Relaxed structures: H3SBr

One point defect at a time was put into H3SBr: H vacancy; S vacancy. The perfect cell has 35 atoms. Its lattice was held, and the atoms relaxed.

H3SBr (R3m), relaxed in r2SCAN+D3(BJ) (our DFT code):
{"group": "R3m", "cell": {"a": 5.544, "c": 8.434}, "sites": [["Br", "3a", 0, 0, 0.5531], ["H", "9b", 0.209, 0.418, 0.6659], ["S", "3a", 0, 0, 0.0843]]}

H3SBr (R3m), relaxed in rVV10 (our DFT code):
{"group": "R3m", "cell": {"a": 5.543, "c": 8.62}, "sites": [["Br", "3a", 0, 0, 0.548], ["H", "9b", 0.2087, 0.4174, 0.6671], ["S", "3a", 0, 0, 0.0856]]}

H3SBr (R3m), relaxed in vdW-DF-cx (SIESTA):
{"group": "R3m", "cell": {"a": 5.482, "c": 8.247}, "sites": [["Br", "3a", 0, 0, 0.5524], ["H", "9b", 0.2036, 0.4073, 0.6647], ["S", "3a", 0, 0, 0.0885]]}

A neutral H vacancy in H3SBr (R3m), 35-atom cell, spin-polarized, relaxed in r2SCAN+D3(BJ) (our DFT code):
34
Lattice="0 0 -8.4342 8.3153 -1.6003 -2.8114 2.7718 -8.0014 2.8114" pbc="T T T"
S 8.26 -4.86 -9.154
H 8.225 -3.675 -8.468
H 7.236 -5.474 -8.412
H 9.318 -5.412 -8.429
H 1.021 -0.6 -8.433
Br 5.562 -6.419 -7.45
Br 2.698 -1.6 -7.442
S 5.501 -3.205 -6.344
S 8.624 -8.19 -6.179
H 2.758 -6.803 -5.625
H 4.462 -3.812 -5.617
H 6.547 -3.789 -5.63
H 5.495 -2.013 -5.63
H 7.624 -8.756 -5.439
H 8.625 -7.037 -5.447
Br 10.822 -9.425 -4.827
Br 8.303 -4.753 -4.674
Br 2.77 -4.748 -4.712
S 5.594 -6.374 -3.608
S 2.717 -1.561 -3.519
H 6.602 -6.983 -2.854
H 4.551 -6.924 -2.909
H 5.578 -5.162 -2.897
H 3.775 -2.199 -2.865
H 10.03 -6.928 -2.76
H 1.696 -2.177 -2.78
H 7.262 -2.187 -2.844
Br 5.489 -3.238 -1.955
Br 8.28 -7.981 -1.84
S 11.079 -9.591 -0.725
S 2.744 -4.721 -0.658
H 5.543 -8.395 0.058
H 3.77 -5.324 0.052
H 2.742 -3.517 0.075

A neutral H vacancy in H3SBr (R3m), 35-atom cell, spin-polarized, relaxed in rVV10 (our DFT code):
34
Lattice="0 0 -8.6201 8.3148 -1.6002 -2.8734 2.7716 -8.0009 2.8734" pbc="T T T"
S 8.281 -4.829 -9.37
H 8.245 -3.624 -8.68
H 7.272 -5.439 -8.604
H 9.344 -5.383 -8.632
H 1.016 -0.602 -8.595
Br 2.716 -1.618 -7.554
Br 5.635 -6.464 -7.508
S 5.535 -3.198 -6.499
S 8.506 -8.12 -6.382
H 4.5 -3.8 -5.751
H 6.581 -3.774 -5.76
H 5.525 -1.994 -5.782
H 2.754 -6.795 -5.726
H 7.5 -8.697 -5.63
H 8.514 -6.96 -5.633
Br 10.849 -9.439 -4.936
Br 2.786 -4.745 -4.776
Br 8.329 -4.752 -4.702
S 5.574 -6.393 -3.685
S 2.719 -1.573 -3.628
H 4.513 -6.954 -2.987
H 5.557 -5.183 -2.956
H 6.581 -7 -2.917
H 1.696 -2.184 -2.872
H 3.774 -2.211 -2.946
H 7.25 -2.187 -2.884
H 10.038 -6.971 -2.829
Br 5.478 -3.239 -1.944
Br 8.292 -7.995 -1.84
S 11.075 -9.59 -0.715
S 2.766 -4.765 -0.678
H 5.54 -8.408 0.027
H 3.784 -5.37 0.053
H 2.765 -3.566 0.074

A neutral S vacancy in H3SBr (R3m), 35-atom cell, relaxed in r2SCAN+D3(BJ) (our DFT code):
34
Lattice="0 0 -8.4342 8.3153 -1.6003 -2.8114 2.7718 -8.0014 2.8114" pbc="T T T"
S 8.193 -4.611 -9.237
H 9.953 -7.4 -8.716
H 7.163 -5.224 -8.514
H 9.172 -5.134 -8.452
H 8.169 -3.393 -8.535
Br 5.581 -6.375 -7.484
Br 2.897 -1.799 -7.271
S 8.166 -8.224 -6.26
S 5.758 -3.243 -6.193
H 9.227 -8.778 -5.571
H 8.194 -7.018 -5.572
H 7.144 -8.842 -5.465
H 4.743 -3.856 -5.537
H 6.809 -3.932 -5.506
H 5.784 -2.131 -5.384
Br 2.582 -5.162 -4.868
Br 8.353 -4.97 -4.671
Br 0.004 -0.012 -4.543
S 5.579 -6.558 -3.475
S 2.746 -1.568 -3.402
H 8.112 -2.036 -3.148
H 4.529 -7.131 -2.755
H 10.163 -6.987 -2.824
H 5.51 -5.284 -2.836
H 6.574 -7.03 -2.663
H 1.717 -2.171 -2.682
H 3.796 -2.204 -2.72
Br 5.489 -3.346 -2.047
Br 8.553 -7.986 -1.57
S 2.848 -4.795 -0.756
H 0.498 -0.185 -0.333
H 3.889 -5.408 -0.061
H 2.876 -3.607 -0.002
H 5.539 -8.361 0.13

A neutral S vacancy in H3SBr (R3m), 35-atom cell, relaxed in rVV10 (our DFT code):
34
Lattice="0 0 -8.6201 8.3148 -1.6002 -2.8734 2.7716 -8.0009 2.8734" pbc="T T T"
S 8.172 -4.629 -9.439
H 10.053 -7.394 -8.843
H 7.141 -5.234 -8.689
H 8.146 -3.401 -8.742
H 9.16 -5.141 -8.639
Br 5.563 -6.367 -7.567
Br 2.881 -1.806 -7.387
S 8.157 -8.223 -6.434
S 5.737 -3.202 -6.313
H 9.226 -8.788 -5.737
H 8.199 -7.012 -5.725
H 7.147 -8.83 -5.622
H 6.782 -3.876 -5.613
H 4.72 -3.818 -5.635
H 5.76 -2.067 -5.504
Br 2.616 -5.151 -4.897
Br 8.374 -4.986 -4.753
Br 11.075 -9.596 -4.654
S 5.63 -6.601 -3.581
S 2.723 -1.543 -3.5
H 8.103 -2.032 -3.203
H 10.15 -6.999 -2.89
H 5.56 -5.333 -2.934
H 4.574 -7.165 -2.849
H 6.637 -7.08 -2.755
H 1.696 -2.173 -2.772
H 3.779 -2.186 -2.815
Br 5.487 -3.341 -2.093
Br 8.531 -7.986 -1.594
S 2.843 -4.805 -0.771
H 0.505 -0.204 -0.331
H 3.884 -5.414 -0.05
H 2.864 -3.616 -0.007
H 5.51 -8.351 0.135
